Relaxed structures: Zr2AgS4

In Zr2AgS4, one S atom in 32 was replaced by N, Cl or Se. All runs used one cell of 56 atoms, in which the atoms and the lattice relaxed.

Zr2AgS4 (Fd-3m), relaxed in r2SCAN:
{"group": "Fd-3m", "origin": 2, "cell": {"a": 10.722}, "sites": [["Ag", "8a", 0.125, 0.125, 0.125], ["S", "32e", 0.0086, 0.0086, 0.7414], ["Zr", "16d", 0, 0, 0.5]]}

Zr2AgS4 (Fd-3m), relaxed in PBEsol:
{"group": "Fd-3m", "origin": 2, "cell": {"a": 10.587}, "sites": [["Ag", "8a", 0.125, 0.125, 0.125], ["S", "32e", 0.0076, 0.0076, 0.7424], ["Zr", "16d", 0, 0, 0.5]]}

Zr2AgS4 (Fd-3m), relaxed in r2SCAN+D3(BJ)-ATM:
{"group": "Fd-3m", "origin": 2, "cell": {"a": 10.68}, "sites": [["Ag", "8a", 0.125, 0.125, 0.125], ["S", "32e", 0.0083, 0.0083, 0.7417], ["Zr", "16d", 0, 0, 0.5]]}

Zr2AgS4 (Fd-3m), relaxed in HSE06:
{"group": "Fd-3m", "origin": 2, "cell": {"a": 10.715}, "sites": [["Ag", "8a", 0.125, 0.125, 0.125], ["S", "32e", 0.0092, 0.0092, 0.7408], ["Zr", "16d", 0, 0, 0.5]]}

Zr2AgS4 (Fd-3m), relaxed in HISS:
{"group": "Fd-3m", "origin": 2, "cell": {"a": 10.708}, "sites": [["Ag", "8a", 0.125, 0.125, 0.125], ["S", "32e", 0.0096, 0.0096, 0.7404], ["Zr", "16d", 0, 0, 0.5]]}

N substituting for S in Zr2AgS4 (Fd-3m), 1 in 32, relaxed in r2SCAN:
{"group": "R3m", "cell": {"a": 15.088, "c": 18.526}, "sites": [["Ag", "3a", 0, 0, 0.2169], ["Ag", "3a", 0, 0, 0.5009], ["Ag", "9b", 0.0017, 0.5008, 0.5043], ["Ag", "9b", 0.167, 0.334, 0.583], ["N", "3a", 0, 0, 0.0939], ["S", "3a", 0, 0, 0.6344], ["S", "9b", 0.0024, 0.5012, 0.1159], ["S", "9b", 0.008, 0.504, 0.6371], ["S", "9b", 0.0776, 0.1551, 0.7893], ["S", "9b", 0.0854, 0.1708, 0.2929], ["S", "9b", 0.1554, 0.0777, 0.9627], ["S", "9b", 0.179, 0.0895, 0.4575], ["S", "18c", 0.0101, 0.2551, 0.1224], ["S", "18c", 0.088, 0.4097, 0.2947], ["Zr", "3a", 0, 0, 0.8757], ["Zr", "9b", 0.0032, 0.5016, 0.8756], ["Zr", "9b", 0.0754, 0.1508, 0.0513], ["Zr", "9b", 0.1686, 0.0843, 0.7081], ["Zr", "18c", 0.0866, 0.4182, 0.0403]]}

N substituting for S in Zr2AgS4 (Fd-3m), 1 in 32, relaxed in PBEsol:
{"group": "R3m", "cell": {"a": 14.905, "c": 18.262}, "sites": [["Ag", "3a", 0, 0, 0.2169], ["Ag", "3a", 0, 0, 0.5013], ["Ag", "9b", 0.0009, 0.5005, 0.504], ["Ag", "9b", 0.1674, 0.3349, 0.5833], ["N", "3a", 0, 0, 0.0956], ["S", "3a", 0, 0, 0.6338], ["S", "9b", 0.003, 0.5015, 0.117], ["S", "9b", 0.0093, 0.5046, 0.6363], ["S", "9b", 0.0782, 0.1564, 0.7899], ["S", "9b", 0.0844, 0.1688, 0.2914], ["S", "9b", 0.1563, 0.0782, 0.9632], ["S", "9b", 0.1771, 0.0885, 0.4575], ["S", "18c", 0.0092, 0.2561, 0.1226], ["S", "18c", 0.0874, 0.4107, 0.2944], ["Zr", "3a", 0, 0, 0.876], ["Zr", "9b", 0.0024, 0.5012, 0.8756], ["Zr", "9b", 0.0759, 0.1517, 0.0523], ["Zr", "9b", 0.1688, 0.0844, 0.7083], ["Zr", "18c", 0.087, 0.4192, 0.0397]]}

N substituting for S in Zr2AgS4 (Fd-3m), 1 in 32, relaxed in r2SCAN+D3(BJ)-ATM:
{"group": "R3m", "cell": {"a": 15.024, "c": 18.454}, "sites": [["Ag", "3a", 0, 0, 0.2166], ["Ag", "3a", 0, 0, 0.5009], ["Ag", "9b", 0.0016, 0.5008, 0.5044], ["Ag", "9b", 0.167, 0.3341, 0.583], ["N", "3a", 0, 0, 0.0941], ["S", "3a", 0, 0, 0.6341], ["S", "9b", 0.0024, 0.5012, 0.1162], ["S", "9b", 0.0084, 0.5042, 0.6369], ["S", "9b", 0.0778, 0.1556, 0.7893], ["S", "9b", 0.085, 0.1699, 0.2928], ["S", "9b", 0.1558, 0.0779, 0.9626], ["S", "9b", 0.1786, 0.0893, 0.4577], ["S", "18c", 0.0097, 0.2551, 0.1225], ["S", "18c", 0.0878, 0.4098, 0.2946], ["Zr", "3a", 0, 0, 0.8757], ["Zr", "9b", 0.0034, 0.5017, 0.8757], ["Zr", "9b", 0.0756, 0.1511, 0.0514], ["Zr", "9b", 0.1686, 0.0843, 0.7081], ["Zr", "18c", 0.0867, 0.4183, 0.0403]]}

N substituting for S in Zr2AgS4 (Fd-3m), 1 in 32, relaxed in HSE06:
{"group": "R3m", "cell": {"a": 15.077, "c": 18.514}, "sites": [["Ag", "3a", 0, 0, 0.2175], ["Ag", "3a", 0, 0, 0.5013], ["Ag", "9b", 0.0033, 0.5017, 0.5044], ["Ag", "9b", 0.1671, 0.3342, 0.5829], ["N", "3a", 0, 0, 0.0939], ["S", "3a", 0, 0, 0.6352], ["S", "9b", 0.0021, 0.5011, 0.115], ["S", "9b", 0.0097, 0.5048, 0.6379], ["S", "9b", 0.0766, 0.1532, 0.7884], ["S", "9b", 0.0857, 0.1713, 0.2934], ["S", "9b", 0.1543, 0.0772, 0.963], ["S", "9b", 0.1803, 0.0902, 0.4584], ["S", "18c", 0.0103, 0.2559, 0.1218], ["S", "18c", 0.0876, 0.4082, 0.2948], ["Zr", "3a", 0, 0, 0.8768], ["Zr", "9b", 0.0047, 0.5024, 0.8749], ["Zr", "9b", 0.0753, 0.1507, 0.0526], ["Zr", "9b", 0.1709, 0.0854, 0.7068], ["Zr", "18c", 0.088, 0.4183, 0.0404]]}

N substituting for S in Zr2AgS4 (Fd-3m), 1 in 32, relaxed in HISS:
{"group": "R3m", "cell": {"a": 15.059, "c": 18.521}, "sites": [["Ag", "3a", 0, 0, 0.2173], ["Ag", "3a", 0, 0, 0.5012], ["Ag", "9b", 0.0037, 0.5018, 0.5046], ["Ag", "9b", 0.167, 0.334, 0.5827], ["N", "3a", 0, 0, 0.0934], ["S", "3a", 0, 0, 0.6354], ["S", "9b", 0.002, 0.501, 0.1146], ["S", "9b", 0.01, 0.505, 0.6383], ["S", "9b", 0.0764, 0.1528, 0.7882], ["S", "9b", 0.0859, 0.1718, 0.2939], ["S", "9b", 0.1541, 0.077, 0.9628], ["S", "9b", 0.181, 0.0905, 0.4585], ["S", "18c", 0.0105, 0.2557, 0.1217], ["S", "18c", 0.0877, 0.4078, 0.2948], ["Zr", "3a", 0, 0, 0.8768], ["Zr", "9b", 0.0051, 0.5025, 0.8749], ["Zr", "9b", 0.0753, 0.1507, 0.0524], ["Zr", "9b", 0.1709, 0.0854, 0.7067], ["Zr", "18c", 0.0879, 0.4179, 0.0406]]}

Cl substituting for S in Zr2AgS4 (Fd-3m), 1 in 32, relaxed in r2SCAN:
{"group": "R3m", "cell": {"a": 15.217, "c": 18.485}, "sites": [["Ag", "3a", 0, 0, 0.2605], ["Ag", "3a", 0, 0, 0.5013], ["Ag", "9b", 0.1674, 0.3347, 0.8287], ["Ag", "9b", 0.1686, 0.3371, 0.5866], ["Cl", "3a", 0, 0, 0.115], ["S", "3a", 0, 0, 0.6348], ["S", "9b", 0.0772, 0.1545, 0.7902], ["S", "9b", 0.0901, 0.1802, 0.2915], ["S", "9b", 0.153, 0.0765, 0.9652], ["S", "9b", 0.1673, 0.3346, 0.4517], ["S", "9b", 0.1702, 0.3404, 0.9639], ["S", "9b", 0.1758, 0.0879, 0.4542], ["S", "18c", 0.0131, 0.2573, 0.1217], ["S", "18c", 0.089, 0.4115, 0.2952], ["Zr", "3a", 0, 0, 0.8756], ["Zr", "9b", 0.0921, 0.1841, 0.0376], ["Zr", "9b", 0.1671, 0.0835, 0.7087], ["Zr", "9b", 0.1689, 0.3378, 0.2082], ["Zr", "18c", 0.004, 0.2505, 0.3753]]}

Cl substituting for S in Zr2AgS4 (Fd-3m), 1 in 32, relaxed in PBEsol:
{"group": "R3m", "cell": {"a": 15.026, "c": 18.245}, "sites": [["Ag", "3a", 0, 0, 0.2571], ["Ag", "3a", 0, 0, 0.5018], ["Ag", "9b", 0.1673, 0.3346, 0.8289], ["Ag", "9b", 0.1687, 0.3374, 0.587], ["Cl", "3a", 0, 0, 0.114], ["S", "3a", 0, 0, 0.6342], ["S", "9b", 0.0779, 0.1558, 0.7904], ["S", "9b", 0.0892, 0.1783, 0.2909], ["S", "9b", 0.1538, 0.0769, 0.9652], ["S", "9b", 0.1672, 0.3345, 0.4531], ["S", "9b", 0.1709, 0.3418, 0.9628], ["S", "9b", 0.1742, 0.0871, 0.4548], ["S", "18c", 0.0117, 0.2569, 0.1221], ["S", "18c", 0.0881, 0.412, 0.2949], ["Zr", "3a", 0, 0, 0.8755], ["Zr", "9b", 0.0925, 0.185, 0.0377], ["Zr", "9b", 0.1676, 0.0838, 0.7086], ["Zr", "9b", 0.1689, 0.3378, 0.2083], ["Zr", "18c", 0.0041, 0.2501, 0.3754]]}

Cl substituting for S in Zr2AgS4 (Fd-3m), 1 in 32, relaxed in r2SCAN+D3(BJ)-ATM:
{"group": "R3m", "cell": {"a": 15.157, "c": 18.408}, "sites": [["Ag", "3a", 0, 0, 0.26], ["Ag", "3a", 0, 0, 0.5015], ["Ag", "9b", 0.1674, 0.3347, 0.8287], ["Ag", "9b", 0.1685, 0.337, 0.5866], ["Cl", "3a", 0, 0, 0.1152], ["S", "3a", 0, 0, 0.6347], ["S", "9b", 0.0774, 0.1548, 0.7904], ["S", "9b", 0.0899, 0.1798, 0.2913], ["S", "9b", 0.1534, 0.0767, 0.9652], ["S", "9b", 0.1672, 0.3344, 0.452], ["S", "9b", 0.1702, 0.3404, 0.9635], ["S", "9b", 0.1753, 0.0877, 0.4542], ["S", "18c", 0.0127, 0.2571, 0.1219], ["S", "18c", 0.0889, 0.4118, 0.2951], ["Zr", "3a", 0, 0, 0.8759], ["Zr", "9b", 0.0919, 0.1839, 0.0376], ["Zr", "9b", 0.1671, 0.0836, 0.7089], ["Zr", "9b", 0.1689, 0.3379, 0.2081], ["Zr", "18c", 0.0039, 0.2504, 0.3752]]}

Cl substituting for S in Zr2AgS4 (Fd-3m), 1 in 32, relaxed in HSE06:
{"group": "R3m", "cell": {"a": 15.194, "c": 18.509}, "sites": [["Ag", "3a", 0, 0, 0.2574], ["Ag", "3a", 0, 0, 0.5023], ["Ag", "9b", 0.1677, 0.3353, 0.8289], ["Ag", "9b", 0.1696, 0.3391, 0.587], ["Cl", "3a", 0, 0, 0.1131], ["S", "3a", 0, 0, 0.6356], ["S", "9b", 0.0769, 0.1538, 0.7898], ["S", "9b", 0.0905, 0.181, 0.2904], ["S", "9b", 0.1508, 0.0754, 0.9661], ["S", "9b", 0.1682, 0.3363, 0.4515], ["S", "9b", 0.1711, 0.3423, 0.9644], ["S", "9b", 0.1758, 0.0879, 0.454], ["S", "18c", 0.0146, 0.2588, 0.1218], ["S", "18c", 0.0884, 0.4106, 0.2956], ["Zr", "3a", 0, 0, 0.8742], ["Zr", "9b", 0.0937, 0.1873, 0.0377], ["Zr", "9b", 0.1677, 0.0838, 0.7082], ["Zr", "9b", 0.1697, 0.3394, 0.2089], ["Zr", "18c", 0.0059, 0.2501, 0.3753]]}

Cl substituting for S in Zr2AgS4 (Fd-3m), 1 in 32, relaxed in HISS:
{"group": "R3m", "cell": {"a": 15.174, "c": 18.518}, "sites": [["Ag", "3a", 0, 0, 0.2571], ["Ag", "3a", 0, 0, 0.5027], ["Ag", "9b", 0.1677, 0.3355, 0.8293], ["Ag", "9b", 0.1692, 0.3384, 0.5867], ["Cl", "3a", 0, 0, 0.1129], ["S", "3a", 0, 0, 0.6361], ["S", "9b", 0.0767, 0.1534, 0.79], ["S", "9b", 0.0907, 0.1814, 0.2902], ["S", "9b", 0.151, 0.0755, 0.9661], ["S", "9b", 0.1682, 0.3364, 0.4512], ["S", "9b", 0.171, 0.342, 0.9648], ["S", "9b", 0.1761, 0.0881, 0.4539], ["S", "18c", 0.015, 0.2589, 0.1216], ["S", "18c", 0.089, 0.4105, 0.2957], ["Zr", "3a", 0, 0, 0.875], ["Zr", "9b", 0.0933, 0.1867, 0.0376], ["Zr", "9b", 0.1673, 0.0837, 0.7087], ["Zr", "9b", 0.1696, 0.3392, 0.2086], ["Zr", "18c", 0.006, 0.2501, 0.3752]]}

Se substituting for S in Zr2AgS4 (Fd-3m), 1 in 32, relaxed in r2SCAN:
{"group": "R3m", "cell": {"a": 15.199, "c": 18.563}, "sites": [["Ag", "3a", 0, 0, 0.2624], ["Ag", "3a", 0, 0, 0.4996], ["Ag", "9b", 0.1669, 0.3339, 0.5836], ["Ag", "9b", 0.167, 0.3339, 0.8321], ["S", "3a", 0, 0, 0.6333], ["S", "9b", 0.0776, 0.1552, 0.7887], ["S", "9b", 0.0904, 0.1807, 0.2943], ["S", "9b", 0.1548, 0.0774, 0.9612], ["S", "9b", 0.167, 0.334, 0.4497], ["S", "9b", 0.1676, 0.3353, 0.9662], ["S", "9b", 0.1776, 0.0888, 0.4544], ["S", "18c", 0.0121, 0.2564, 0.1219], ["S", "18c", 0.0894, 0.4115, 0.2944], ["Se", "3a", 0, 0, 0.1223], ["Zr", "3a", 0, 0, 0.8744], ["Zr", "9b", 0.0848, 0.1696, 0.0403], ["Zr", "9b", 0.1662, 0.0831, 0.7082], ["Zr", "9b", 0.1675, 0.3351, 0.2079], ["Zr", "18c", 0.0007, 0.2508, 0.375]]}

Se substituting for S in Zr2AgS4 (Fd-3m), 1 in 32, relaxed in PBEsol:
{"group": "R3m", "cell": {"a": 15.006, "c": 18.333}, "sites": [["Ag", "3a", 0, 0, 0.2623], ["Ag", "3a", 0, 0, 0.4994], ["Ag", "9b", 0.1669, 0.3338, 0.5836], ["Ag", "9b", 0.1669, 0.3338, 0.8323], ["S", "3a", 0, 0, 0.6322], ["S", "9b", 0.0783, 0.1566, 0.789], ["S", "9b", 0.0897, 0.1795, 0.2941], ["S", "9b", 0.1561, 0.0781, 0.9607], ["S", "9b", 0.1671, 0.3341, 0.4508], ["S", "9b", 0.1678, 0.3356, 0.9652], ["S", "9b", 0.1764, 0.0882, 0.4548], ["S", "18c", 0.0106, 0.2555, 0.1223], ["S", "18c", 0.0887, 0.4121, 0.2941], ["Se", "3a", 0, 0, 0.1231], ["Zr", "3a", 0, 0, 0.8742], ["Zr", "9b", 0.0848, 0.1696, 0.0401], ["Zr", "9b", 0.1661, 0.083, 0.7082], ["Zr", "9b", 0.1675, 0.335, 0.208], ["Zr", "18c", 0.0007, 0.251, 0.3751]]}

Se substituting for S in Zr2AgS4 (Fd-3m), 1 in 32, relaxed in r2SCAN+D3(BJ)-ATM:
{"group": "R3m", "cell": {"a": 15.139, "c": 18.485}, "sites": [["Ag", "3a", 0, 0, 0.2629], ["Ag", "3a", 0, 0, 0.4996], ["Ag", "9b", 0.167, 0.3339, 0.8321], ["Ag", "9b", 0.167, 0.3339, 0.5836], ["S", "3a", 0, 0, 0.6331], ["S", "9b", 0.0778, 0.1556, 0.7889], ["S", "9b", 0.0902, 0.1805, 0.2941], ["S", "9b", 0.1552, 0.0776, 0.9611], ["S", "9b", 0.167, 0.3339, 0.45], ["S", "9b", 0.1676, 0.3352, 0.9659], ["S", "9b", 0.1771, 0.0886, 0.4544], ["S", "18c", 0.0117, 0.2563, 0.122], ["S", "18c", 0.0892, 0.4118, 0.2943], ["Se", "3a", 0, 0, 0.1228], ["Zr", "3a", 0, 0, 0.8745], ["Zr", "9b", 0.0847, 0.1695, 0.0403], ["Zr", "9b", 0.1662, 0.0831, 0.7083], ["Zr", "9b", 0.1676, 0.3352, 0.2079], ["Zr", "18c", 0.0007, 0.2509, 0.3749]]}

Se substituting for S in Zr2AgS4 (Fd-3m), 1 in 32, relaxed in HSE06:
{"group": "R3m", "cell": {"a": 15.188, "c": 18.552}, "sites": [["Ag", "3a", 0, 0, 0.2615], ["Ag", "3a", 0, 0, 0.4994], ["Ag", "9b", 0.1671, 0.3343, 0.5838], ["Ag", "9b", 0.1672, 0.3345, 0.8322], ["S", "3a", 0, 0, 0.6337], ["S", "9b", 0.0773, 0.1546, 0.7885], ["S", "9b", 0.0908, 0.1816, 0.2943], ["S", "9b", 0.1536, 0.0768, 0.9613], ["S", "9b", 0.1672, 0.3344, 0.4493], ["S", "9b", 0.168, 0.336, 0.9669], ["S", "9b", 0.1783, 0.0891, 0.4541], ["S", "18c", 0.0132, 0.2567, 0.1217], ["S", "18c", 0.0895, 0.4109, 0.2948], ["Se", "3a", 0, 0, 0.1212], ["Zr", "3a", 0, 0, 0.8733], ["Zr", "9b", 0.0852, 0.1703, 0.04], ["Zr", "9b", 0.1656, 0.0828, 0.7081], ["Zr", "9b", 0.1679, 0.3357, 0.2083], ["Zr", "18c", 0.0013, 0.2511, 0.3752]]}

Se substituting for S in Zr2AgS4 (Fd-3m), 1 in 32, relaxed in HISS:
{"group": "R3m", "cell": {"a": 15.179, "c": 18.538}, "sites": [["Ag", "3a", 0, 0, 0.2614], ["Ag", "3a", 0, 0, 0.4995], ["Ag", "9b", 0.1671, 0.3343, 0.5839], ["Ag", "9b", 0.1673, 0.3345, 0.8322], ["S", "3a", 0, 0, 0.6341], ["S", "9b", 0.0771, 0.1542, 0.7884], ["S", "9b", 0.091, 0.182, 0.2943], ["S", "9b", 0.1532, 0.0766, 0.9614], ["S", "9b", 0.1672, 0.3345, 0.449], ["S", "9b", 0.168, 0.336, 0.9673], ["S", "9b", 0.1786, 0.0893, 0.454], ["S", "18c", 0.0137, 0.257, 0.1216], ["S", "18c", 0.0897, 0.4106, 0.295], ["Se", "3a", 0, 0, 0.1209], ["Zr", "3a", 0, 0, 0.8732], ["Zr", "9b", 0.0851, 0.1703, 0.04], ["Zr", "9b", 0.1656, 0.0828, 0.7082], ["Zr", "9b", 0.1679, 0.3358, 0.2083], ["Zr", "18c", 0.0014, 0.251, 0.3752]]}
